Relaxed structures: Fm-3m Au(100) on P-421m BaS3(100)

10 cells of Au(100) on 3 of BaS3(100), with [001] along [001]; the film is strained by +1.3% and +0.2% in the plane and −1.3% along its normal. The learned potential PET-MAD placed the film on the substrate, for up to three pairs of terminations. DFT then relaxed up to 6 Å on each side of the interface, with the rest of the substrate held and the rest of the film rigid, and the same atoms of each slab alone.

The interface (Au60Ba18S54), relaxed in r2SCAN+rVV10:
132
Lattice="4.1638 0 0 0 20.6065 0 0 0 44.8" pbc="T T F"
S 2.135 1.434 6.523
S 2.135 8.303 6.523
S 2.135 15.172 6.523
S 3.255 0.137 7.66
S 3.255 7.006 7.66
S 3.255 13.875 7.66
Ba 4.144 3.363 7.994
Ba 4.144 10.231 7.994
Ba 4.144 17.1 7.994
S 2.137 5.71 8.91
S 2.137 12.579 8.91
S 2.137 19.448 8.91
S 1.987 2.168 10.066
S 1.987 9.037 10.066
S 1.987 15.905 10.066
Ba 4.136 6.821 11.224
Ba 4.136 13.69 11.224
Ba 4.136 20.559 11.224
S 0.856 3.409 11.292
S 0.856 10.277 11.292
S 0.856 17.146 11.292
S 1.986 4.665 12.485
S 1.986 11.534 12.485
S 1.986 18.403 12.485
S 2.177 1.231 13.458
S 2.177 8.1 13.458
S 2.177 14.969 13.458
S 3.3 0 14.689
Ba 0 3.434 14.689
S 3.3 6.869 14.689
Ba 0 10.303 14.689
S 3.3 13.738 14.689
Ba 0 17.172 14.689
S 2.177 5.638 15.919
S 2.177 12.507 15.919
S 2.177 19.376 15.919
S 1.986 2.204 16.892
S 1.986 9.072 16.892
S 1.986 15.941 16.892
Ba 0 0 18.123
S 0.864 3.434 18.123
Ba 0 6.869 18.123
S 0.864 10.303 18.123
Ba 0 13.738 18.123
S 0.864 17.172 18.123
S 1.986 4.665 19.354
S 1.986 11.534 19.354
S 1.986 18.403 19.354
S 2.177 1.231 20.327
S 2.177 8.1 20.327
S 2.177 14.969 20.327
S 3.301 13.72 21.537
Ba 4.147 17.197 21.508
Ba 0.006 3.428 21.56
S 3.312 6.886 21.583
Ba 0.029 10.282 21.6
S 3.288 20.598 21.572
S 2.176 12.497 22.795
S 2.144 19.368 22.803
S 2.216 5.656 22.869
S 1.957 15.909 23.6
S 1.985 2.122 23.729
S 2.068 9.077 23.881
S 0.756 17.13 24.745
Ba 4.128 13.904 24.862
S 0.88 3.341 24.977
Ba 4.127 20.585 24.989
Ba 0.114 6.87 25.057
S 0.933 10.369 25.064
S 2.046 11.806 26.147
S 1.882 18.327 26.174
S 2.197 4.382 26.269
Au 3.183 2.768 28.027
Au 1.079 0.851 28.145
Au 0.782 5.203 28.115
Au 2.949 7.148 28.146
Au 0.918 8.976 28.133
Au 2.999 15.231 28.108
Au 0.898 17.234 28.147
Au 3.106 10.967 28.155
Au 0.9 13.334 28.158
Au 3.144 19.554 28.21
Au 1.01 2.988 30.081
Au 3.04 4.974 30.121
Au 0.915 11.161 30.135
Au 3.003 13.176 30.142
Au 3.082 17.363 30.148
Au 3.122 0.937 30.199
Au 0.939 7.032 30.242
Au 3.012 9.123 30.229
Au 0.948 15.31 30.177
Au 1.029 19.398 30.196
Au 1.01 0.896 32.186
Au 3.069 2.955 32.186
Au 0.982 4.962 32.195
Au 3.039 7.04 32.213
Au 0.953 9.12 32.21
Au 3.028 11.193 32.217
Au 0.956 13.241 32.165
Au 3.044 15.285 32.187
Au 0.995 17.348 32.205
Au 3.087 19.431 32.191
Au 3.057 0.873 34.224
Au 0.975 2.934 34.224
Au 3.057 4.994 34.224
Au 0.975 7.055 34.224
Au 3.057 9.116 34.224
Au 0.975 11.176 34.224
Au 3.057 13.237 34.224
Au 0.975 15.298 34.224
Au 3.057 17.358 34.224
Au 0.975 19.419 34.224
Au 0.97 0.866 36.262
Au 3.052 2.927 36.262
Au 0.97 4.987 36.262
Au 3.052 7.048 36.262
Au 0.97 9.109 36.262
Au 3.052 11.169 36.262
Au 0.97 13.23 36.262
Au 3.052 15.291 36.262
Au 0.97 17.352 36.262
Au 3.052 19.412 36.262
Au 3.053 0.866 38.268
Au 0.971 2.927 38.268
Au 3.053 4.988 38.268
Au 0.971 7.048 38.268
Au 3.053 9.109 38.268
Au 0.971 11.17 38.268
Au 3.053 13.23 38.268
Au 0.971 15.291 38.268
Au 3.053 17.352 38.268
Au 0.971 19.412 38.268

The strained slab of Fm-3m Au(100) alone (Au60), relaxed in r2SCAN+rVV10:
60
Lattice="4.1638 0 0 0 20.6065 0 0 0 24" pbc="T T F"
Au 0.999 0.856 6.947
Au 3.079 2.916 6.946
Au 0.992 4.975 6.946
Au 3.073 7.036 6.946
Au 0.992 9.098 6.945
Au 3.078 11.154 6.943
Au 0.995 13.214 6.942
Au 3.075 15.28 6.943
Au 0.998 17.339 6.946
Au 3.082 19.398 6.948
Au 3.076 0.854 8.954
Au 0.99 2.915 8.956
Au 3.069 4.975 8.956
Au 0.987 7.036 8.955
Au 3.071 9.097 8.954
Au 0.99 11.158 8.956
Au 3.072 13.217 8.952
Au 0.99 15.275 8.952
Au 3.074 17.34 8.955
Au 0.995 19.4 8.956
Au 0.99 0.854 10.99
Au 3.069 2.914 10.991
Au 0.985 4.975 10.992
Au 3.068 7.038 10.99
Au 0.987 9.098 10.989
Au 3.069 11.158 10.99
Au 0.988 13.22 10.99
Au 3.069 15.28 10.989
Au 0.988 17.338 10.99
Au 3.072 19.401 10.991
Au 3.068 0.854 13.014
Au 0.987 2.914 13.014
Au 3.068 4.975 13.014
Au 0.987 7.035 13.014
Au 3.068 9.096 13.014
Au 0.987 11.157 13.014
Au 3.068 13.217 13.014
Au 0.987 15.278 13.014
Au 3.068 17.339 13.014
Au 0.987 19.399 13.014
Au 0.982 0.847 15.052
Au 3.064 2.907 15.052
Au 0.982 4.968 15.052
Au 3.064 7.029 15.052
Au 0.982 9.089 15.052
Au 3.064 11.15 15.052
Au 0.982 13.211 15.052
Au 3.064 15.271 15.052
Au 0.982 17.332 15.052
Au 3.064 19.393 15.052
Au 3.065 0.847 17.058
Au 0.983 2.908 17.058
Au 3.065 4.968 17.058
Au 0.983 7.029 17.058
Au 3.065 9.089 17.058
Au 0.983 11.15 17.058
Au 3.065 13.211 17.058
Au 0.983 15.271 17.058
Au 3.065 17.332 17.058
Au 0.983 19.393 17.058
